Relaxed structures: InAs/Al0.4375Ga0.5625As0.125Sb0.875 on InP(001)

Each layer is strained to the substrate's lattice, and an alloy is one quasirandom cell.

A superlattice of the two layers (Al12As27Ga12In24Sb21), relaxed in r2SCAN:
96
Lattice="8.3226 0 0 0 8.3226 0 0 0 37.6663" pbc="T T T"
In 4.166 4.166 0.831
In 8.317 4.187 0.8
In 0.031 8.301 0.751
In 4.129 8.318 0.778
As 6.249 8.316 2.316
As 2.071 4.169 2.382
As 6.251 4.166 2.385
As 2.072 8.313 2.377
In 2.073 2.08 3.947
In 6.248 2.06 3.93
In 6.243 6.26 3.941
In 2.078 6.241 3.964
As 4.165 2.075 5.511
As 8.317 2.074 5.525
As 4.167 6.245 5.526
As 8.316 6.245 5.53
In 4.16 0.002 7.101
In 8.322 0 7.108
In 4.163 4.156 7.095
In 8.319 4.158 7.102
As 2.082 0 8.68
As 6.239 -0.001 8.678
As 2.082 4.159 8.679
As 6.239 4.158 8.679
In 2.08 2.076 10.26
In 6.241 2.078 10.255
In 2.081 6.243 10.259
In 6.239 6.241 10.254
As 4.164 2.071 11.835
As 8.318 2.072 11.835
As 4.164 6.247 11.836
As 8.318 6.248 11.832
In 4.177 -0.001 13.427
In 4.162 4.158 13.399
In 8.321 4.161 13.398
In 8.307 8.321 13.426
As 2.08 0 14.982
As 2.08 4.157 14.966
As 6.241 4.16 14.975
As 6.242 8.321 15.037
In 2.079 2.086 16.548
In 2.082 6.232 16.54
In 6.243 2.112 16.588
In 6.241 6.207 16.587
As 0.02 2.105 18.165
As 4.142 2.105 18.165
As 0.023 6.213 18.155
As 4.139 6.218 18.157
Al 0.01 8.315 19.451
Al 4.152 8.315 19.462
Ga 0.079 4.165 19.562
Ga 4.085 4.168 19.56
As 2.081 4.164 21.03
Sb 6.248 8.31 21.045
Sb 6.243 4.169 21.064
Sb 2.076 8.316 21.057
Al 2.086 2.191 22.518
Al 2.069 6.127 22.533
Al 6.243 2.072 22.628
Ga 6.252 6.243 22.643
Sb 0.032 2.102 24.166
Sb 4.136 2.094 24.174
Sb 0.021 6.221 24.207
Sb 4.141 6.229 24.164
Ga 4.165 4.167 25.748
Ga 4.147 8.318 25.741
Al 0.014 0.025 25.772
Ga 8.316 4.138 25.789
Sb 2.1 4.139 27.328
Sb 6.219 4.139 27.34
Sb 2.103 0.029 27.355
Sb 6.218 0.024 27.356
Ga 2.085 6.233 28.858
Ga 6.239 6.221 28.891
Al 2.193 2.095 28.981
Ga 6.142 2.105 28.983
Sb 0.018 6.22 30.445
Sb 4.145 6.231 30.445
Sb 0.004 2.104 30.459
As 4.154 2.118 30.469
Al 4.161 0.114 31.897
Ga 4.097 4.093 31.984
Al 8.319 8.321 32.004
Ga 0.085 4.163 32.07
Sb 2.111 0.017 33.535
Sb 6.209 0.014 33.546
As 2.111 4.137 33.493
Sb 6.229 4.147 33.539
Al 2.087 2.198 35.024
Al 2.108 6.118 34.976
Ga 6.204 6.237 35.106
Al 6.244 2.082 35.155
Sb 0.024 6.219 36.587
Sb 0.04 2.107 36.662
Sb 4.128 2.108 36.67
Sb 4.124 6.215 36.654
